Relaxed crystal structures

W6B (Fmmm), relaxed in r2SCAN:
{"group": "Fmmm", "cell": {"a": 3.177, "b": 4.487, "c": 28.648}, "sites": [["W", "8i", 0, 0, 0.1331], ["W", "8i", 0, 0, 0.289], ["W", "8i", 0, 0, 0.4456], ["B", "4a", 0, 0, 0]]}

W6B (Cmcm), relaxed in r2SCAN:
{"group": "Cmcm", "cell": {"a": 3.172, "b": 40.088, "c": 3.156}, "sites": [["W", "4c", 0, 0.0307, 0.25], ["W", "4c", 0, 0.4267, 0.25], ["W", "4c", 0, 0.1114, 0.25], ["W", "4c", 0, 0.3488, 0.25], ["W", "4c", 0, 0.1906, 0.25], ["W", "4c", 0, 0.2698, 0.25], ["B", "4c", 0, 0.4873, 0.25]]}

W6B (Cmcm), relaxed in r2SCAN:
{"group": "Cmcm", "cell": {"a": 3.163, "b": 200.667, "c": 3.158}, "sites": [["W", "4c", 0, 0.006, 0.25], ["W", "4c", 0, 0.4851, 0.25], ["W", "4c", 0, 0.9731, 0.25], ["W", "4c", 0, 0.5358, 0.25], ["W", "4c", 0, 0.4521, 0.25], ["W", "4c", 0, 0.0564, 0.25], ["W", "4c", 0, 0.4359, 0.25], ["W", "4c", 0, 0.072, 0.25], ["W", "4c", 0, 0.4201, 0.25], ["W", "4c", 0, 0.0878, 0.25], ["W", "4c", 0, 0.4043, 0.25], ["W", "4c", 0, 0.1037, 0.25], ["W", "4c", 0, 0.3884, 0.25], ["W", "4c", 0, 0.1195, 0.25], ["W", "4c", 0, 0.3726, 0.25], ["W", "4c", 0, 0.1353, 0.25], ["W", "4c", 0, 0.3568, 0.25], ["W", "4c", 0, 0.1511, 0.25], ["W", "4c", 0, 0.341, 0.25], ["W", "4c", 0, 0.1669, 0.25], ["W", "4c", 0, 0.3251, 0.25], ["W", "4c", 0, 0.1828, 0.25], ["W", "4c", 0, 0.3093, 0.25], ["W", "4c", 0, 0.1986, 0.25], ["W", "4c", 0, 0.2935, 0.25], ["W", "4c", 0, 0.2144, 0.25], ["W", "4c", 0, 0.2777, 0.25], ["W", "4c", 0, 0.2302, 0.25], ["W", "4c", 0, 0.2619, 0.25], ["W", "4c", 0, 0.246, 0.25], ["B", "4c", 0, 0.4974, 0.25], ["B", "4c", 0, 0.0183, 0.25], ["B", "4c", 0, 0.5235, 0.25], ["B", "4c", 0, 0.9608, 0.25], ["B", "4c", 0, 0.0443, 0.25]]}

W6B (C2/m), relaxed in r2SCAN:
{"group": "C2/m", "cell": {"a": 7.802, "b": 4.584, "c": 56.411, "beta": 91.36}, "sites": [["W", "4i", 0.7441, 0, 0.0114], ["W", "4i", 0.0857, 0, 0.0367], ["W", "4i", 0.425, 0, 0.0344], ["W", "4i", 0.763, 0, 0.0596], ["W", "4i", 0.2564, 0, 0.0824], ["W", "4i", 0.5959, 0, 0.1066], ["W", "4i", 0.9363, 0, 0.1067], ["W", "4i", 0.2608, 0, 0.1304], ["W", "4i", 0.7808, 0, 0.1545], ["W", "4i", 0.1132, 0, 0.1738], ["W", "4i", 0.4546, 0, 0.1848], ["W", "4i", 0.7861, 0, 0.2034], ["W", "4i", 0.1237, 0, 0.2196], ["W", "4i", 0.4587, 0, 0.235], ["W", "4i", 0.7945, 0, 0.2512], ["W", "4i", 0.1302, 0, 0.2675], ["W", "4i", 0.4661, 0, 0.2833], ["W", "4i", 0.8019, 0, 0.2994], ["W", "4i", 0.1378, 0, 0.3155], ["W", "4i", 0.4737, 0, 0.3315], ["W", "4i", 0.8096, 0, 0.3476], ["W", "4i", 0.1454, 0, 0.3636], ["W", "4i", 0.4813, 0, 0.3796], ["W", "4i", 0.8171, 0, 0.3957], ["W", "4i", 0.153, 0, 0.4117], ["W", "4i", 0.4888, 0, 0.4278], ["W", "4i", 0.8246, 0, 0.4438], ["W", "4i", 0.1604, 0, 0.4599], ["W", "4i", 0.4963, 0, 0.4759], ["W", "4i", 0.8321, 0, 0.492], ["B", "4g", 0, 0.2142, 0], ["B", "8j", 0.0088, 0.2753, 0.0711], ["B", "8j", 0.0169, 0.2918, 0.1424]]}

W6B (Amm2), relaxed in r2SCAN:
{"group": "Amm2", "cell": {"a": 3.135, "b": 3.118, "c": 21.001}, "sites": [["W", "2a", 0, 0, 0.0567], ["W", "2b", 0.5, 0, 0.6377], ["W", "2a", 0, 0, 0.2121], ["W", "2b", 0.5, 0, 0.9424], ["W", "2a", 0, 0, 0.364], ["W", "2b", 0.5, 0, 0.7888], ["B", "2b", 0.5, 0, 0.5244]]}

W6B (Cmcm), relaxed in r2SCAN:
{"group": "Cmcm", "cell": {"a": 3.159, "b": 120.37, "c": 3.163}, "sites": [["W", "4c", 0, 0.01, 0.25], ["W", "4c", 0, 0.4752, 0.25], ["W", "4c", 0, 0.5593, 0.25], ["W", "4c", 0, 0.5852, 0.25], ["W", "4c", 0, 0.6116, 0.25], ["W", "4c", 0, 0.638, 0.25], ["W", "4c", 0, 0.6643, 0.25], ["W", "4c", 0, 0.6907, 0.25], ["W", "4c", 0, 0.717, 0.25], ["W", "4c", 0, 0.7434, 0.25], ["W", "4c", 0, 0.7698, 0.25], ["W", "4c", 0, 0.7961, 0.25], ["W", "4c", 0, 0.8225, 0.25], ["W", "4c", 0, 0.8489, 0.25], ["W", "4c", 0, 0.8753, 0.25], ["W", "4c", 0, 0.9016, 0.25], ["W", "4c", 0, 0.928, 0.25], ["W", "4c", 0, 0.955, 0.25], ["B", "4c", 0, 0.0305, 0.25], ["B", "4c", 0, 0.4956, 0.25], ["B", "4c", 0, 0.539, 0.25]]}
